Relaxed structures: Pm-3m NbIr3(111) on P63/mmc WSe2(0001)

1 cell of NbIr3(111) on 3 of WSe2(0001), with [1-10] along [1-100]; the film is strained by +3.9% and +3.9% in the plane and −1.6% along its normal. The learned potential PET-MAD placed the film on the substrate, for up to three pairs of terminations. DFT then relaxed up to 6 Å on each side of the interface, with the rest of the substrate held and the rest of the film rigid, and the same atoms of each slab alone.

The strained slab of Pm-3m NbIr3(111) alone (18 Ir and 6 Nb atoms), relaxed in r2SCAN+rVV10:
24
Lattice="0 5.7146 0 -4.949 -2.8573 0 0 0 24" pbc="T T F"
Ir -4.146 -0.413 6.57
Nb -1.64 0.97 6.579
Ir -4.15 2.336 6.569
Ir -1.585 3.822 6.57
Nb -4.947 0.957 8.633
Ir -2.463 -0.456 8.685
Ir -0.013 0.958 8.684
Ir -2.463 2.373 8.684
Nb -3.294 -1.892 10.929
Ir -0.827 -0.457 10.902
Ir -3.281 0.96 10.902
Ir -0.824 2.383 10.9
Ir -4.119 -0.467 13.092
Nb -1.646 0.959 13.092
Ir -4.121 2.389 13.093
Ir -1.646 3.816 13.092
Ir -4.938 -1.9 15.321
Ir -2.476 -0.476 15.323
Ir -2.474 2.391 15.323
Nb -0.003 3.82 15.365
Nb -3.292 -1.9 17.439
Ir -3.361 0.954 17.455
Ir -0.786 2.438 17.455
Ir -0.793 5.191 17.456
